Relaxed structures: Fm-3m TiN(100) on P63/mmc Lu(0001)

8 cells of TiN(100) on 7 of Lu(0001), with [01-1] along [1-100]; the film is strained by +2.3% and +1.3% in the plane and −0.5% along its normal. The learned potential PET-MAD placed the film on the substrate, for up to three pairs of terminations. DFT then relaxed up to 6 Å on each side of the interface, with the rest of the substrate held and the rest of the film rigid, and the same atoms of each slab alone.

The interface (35 Lu, 48 N and 48 Ti atoms), relaxed in r2SCAN+rVV10:
131
Lattice="0 6.0619 0 -12.2494 -3.0309 0 0 0 38.4" pbc="T T F"
Lu -10.502 -2.031 7.358
Lu -8.753 1 7.358
Lu -5.253 1 7.358
Lu -1.753 1 7.358
Lu -7.003 4.031 7.358
Lu -3.503 4.031 7.358
Lu -0.003 4.031 7.358
Lu -8.752 -1.01 9.983
Lu -5.252 -1.01 9.983
Lu -10.502 2.021 9.983
Lu -7.002 2.021 9.983
Lu -3.502 2.021 9.983
Lu -0.003 2.021 9.983
Lu -1.752 5.052 9.983
Lu -10.499 -2.021 12.697
Lu -8.75 1.01 12.697
Lu -5.25 1.01 12.697
Lu -1.75 1.01 12.697
Lu -7 4.041 12.697
Lu -3.5 4.041 12.697
Lu 0 4.041 12.697
Lu -12.175 -0.971 15.412
Lu -8.683 -0.958 15.403
Lu -5.239 -1.008 15.392
Lu -10.569 2.075 15.404
Lu -7.077 2.058 15.415
Lu -1.763 5.054 15.393
Lu -3.5 2.005 15.468
Lu -10.136 -2.179 18.212
Lu -1.364 0.849 18.217
Lu -9.116 0.852 18.213
Lu -5.629 0.852 18.221
Lu -6.802 3.884 18.239
Lu -0.205 3.88 18.24
Lu -3.504 3.955 18.238
N -9.68 -2.192 20.482
N -9.585 0.839 20.481
N -6.509 0.841 20.456
N -3.51 0.834 20.468
N -0.507 0.84 20.456
N -6.59 3.871 20.517
N -3.508 3.875 20.513
N -0.425 3.87 20.517
Ti -11.179 -0.674 20.67
Ti -8.083 -0.679 20.671
Ti -5.017 -0.687 20.705
Ti -11.18 2.351 20.671
Ti -8.086 2.358 20.67
Ti -5.007 2.366 20.702
Ti -2.013 2.362 20.7
Ti -1.998 5.373 20.704
Ti -9.632 -2.188 22.638
Ti -9.634 0.841 22.638
Ti -0.451 0.844 22.65
N -11.165 -0.674 22.665
N -8.1 -0.674 22.665
N -5.04 -0.679 22.687
Ti -6.565 0.844 22.651
Ti -3.509 0.838 22.692
N -11.165 2.356 22.665
N -8.1 2.357 22.665
N -5.041 2.361 22.685
N -1.976 2.361 22.684
Ti -6.569 3.871 22.664
Ti -3.508 3.87 22.69
Ti -0.447 3.868 22.662
N -1.976 5.383 22.686
Ti -11.162 -0.675 24.744
Ti -8.107 -0.672 24.745
Ti -11.158 2.359 24.745
Ti -8.104 2.356 24.745
N -9.633 -2.19 24.771
Ti -5.041 -0.671 24.753
N -9.633 0.841 24.771
N -6.572 0.841 24.776
N -3.508 0.84 24.787
N -0.444 0.84 24.776
Ti -5.041 2.354 24.754
Ti -1.976 2.353 24.753
N -6.573 3.873 24.78
N -3.508 3.872 24.789
N -0.443 3.872 24.78
Ti -1.973 5.39 24.753
N -11.162 -0.674 26.848
N -8.1 -0.674 26.848
N -5.037 -0.674 26.848
N -11.162 2.357 26.848
N -8.1 2.357 26.848
N -5.037 2.357 26.848
N -1.975 2.357 26.848
N -1.975 5.388 26.848
Ti -9.634 -2.189 26.874
Ti -9.634 0.842 26.874
Ti -6.571 0.842 26.874
Ti -3.509 0.842 26.874
Ti -0.447 0.842 26.874
Ti -6.571 3.873 26.874
Ti -3.509 3.873 26.874
Ti -0.447 3.873 26.874
Ti -11.163 -0.675 28.944
Ti -8.101 -0.675 28.944
Ti -5.039 -0.675 28.944
Ti -11.163 2.356 28.944
Ti -8.101 2.356 28.944
Ti -5.039 2.356 28.944
Ti -1.976 2.356 28.944
Ti -1.976 5.387 28.944
N -9.63 -2.19 28.964
N -9.63 0.841 28.964
N -6.568 0.841 28.964
N -3.506 0.841 28.964
N -0.443 0.841 28.964
N -6.568 3.872 28.964
N -3.506 3.872 28.964
N -0.443 3.872 28.964
Ti -9.63 -2.191 30.927
Ti -9.63 0.84 30.927
Ti -6.568 0.84 30.927
Ti -3.506 0.84 30.927
Ti -0.443 0.84 30.927
Ti -6.568 3.871 30.927
Ti -3.506 3.871 30.927
Ti -0.443 3.871 30.927
N -11.159 -0.674 31.091
N -8.097 -0.674 31.091
N -5.035 -0.674 31.091
N -11.159 2.357 31.091
N -8.097 2.357 31.091
N -5.035 2.357 31.091
N -1.972 2.357 31.091
N -1.972 5.388 31.091

The strained slab of Fm-3m TiN(100) alone (48 N and 48 Ti atoms), relaxed in r2SCAN+rVV10:
96
Lattice="0 6.0619 0 -12.2494 -3.0309 0 0 0 24" pbc="T T F"
N -9.635 -2.183 6.722
N -9.635 0.847 6.722
N -6.573 0.847 6.722
N -3.51 0.848 6.722
N -0.448 0.848 6.722
N -6.573 3.878 6.722
N -3.51 3.878 6.722
N -0.448 3.878 6.722
Ti -11.167 -0.668 6.88
Ti -8.105 -0.668 6.88
Ti -5.042 -0.669 6.88
Ti -11.166 2.363 6.88
Ti -8.104 2.363 6.88
Ti -5.042 2.362 6.88
Ti -1.98 2.363 6.88
Ti -1.98 5.394 6.88
N -11.167 -0.668 8.843
N -8.104 -0.668 8.843
N -5.042 -0.668 8.843
N -11.167 2.363 8.843
N -8.104 2.363 8.843
N -5.042 2.363 8.843
N -1.98 2.363 8.843
N -1.98 5.394 8.843
Ti -9.636 -2.184 8.873
Ti -9.635 0.848 8.873
Ti -6.573 0.848 8.873
Ti -3.511 0.848 8.873
Ti -0.449 0.847 8.873
Ti -6.573 3.879 8.872
Ti -3.511 3.879 8.873
Ti -0.449 3.879 8.872
Ti -11.167 -0.668 10.93
Ti -8.104 -0.668 10.93
Ti -5.041 -0.668 10.93
Ti -11.167 2.363 10.93
Ti -8.104 2.363 10.93
Ti -5.042 2.363 10.93
Ti -1.98 2.363 10.93
Ti -1.98 5.394 10.93
N -9.636 -2.183 10.975
N -9.635 0.847 10.975
N -6.573 0.847 10.975
N -3.511 0.848 10.975
N -0.448 0.847 10.975
N -6.573 3.879 10.975
N -3.51 3.878 10.975
N -0.449 3.879 10.975
N -11.165 -0.668 13.038
N -8.103 -0.668 13.038
N -5.04 -0.668 13.038
N -11.165 2.363 13.038
N -8.103 2.363 13.038
N -5.04 2.363 13.038
N -1.978 2.363 13.038
N -1.978 5.394 13.038
Ti -9.637 -2.183 13.063
Ti -9.637 0.848 13.063
Ti -6.575 0.848 13.063
Ti -3.512 0.848 13.063
Ti -0.45 0.848 13.063
Ti -6.575 3.879 13.063
Ti -3.512 3.879 13.063
Ti -0.45 3.879 13.063
Ti -11.166 -0.669 15.133
Ti -8.104 -0.669 15.133
Ti -5.042 -0.669 15.133
Ti -11.166 2.362 15.133
Ti -8.104 2.362 15.133
Ti -5.042 2.362 15.133
Ti -1.979 2.362 15.133
Ti -1.979 5.393 15.133
N -9.633 -2.184 15.153
N -9.633 0.847 15.153
N -6.571 0.847 15.153
N -3.509 0.847 15.153
N -0.447 0.847 15.153
N -6.571 3.878 15.153
N -3.509 3.878 15.153
N -0.447 3.878 15.153
Ti -9.633 -2.185 17.116
Ti -9.633 0.846 17.116
Ti -6.571 0.846 17.116
Ti -3.509 0.846 17.116
Ti -0.446 0.846 17.116
Ti -6.571 3.877 17.116
Ti -3.509 3.877 17.116
Ti -0.446 3.877 17.116
N -11.163 -0.667 17.281
N -8.1 -0.667 17.281
N -5.038 -0.667 17.281
N -11.163 2.364 17.281
N -8.1 2.363 17.281
N -5.038 2.364 17.281
N -1.976 2.364 17.281
N -1.976 5.394 17.281
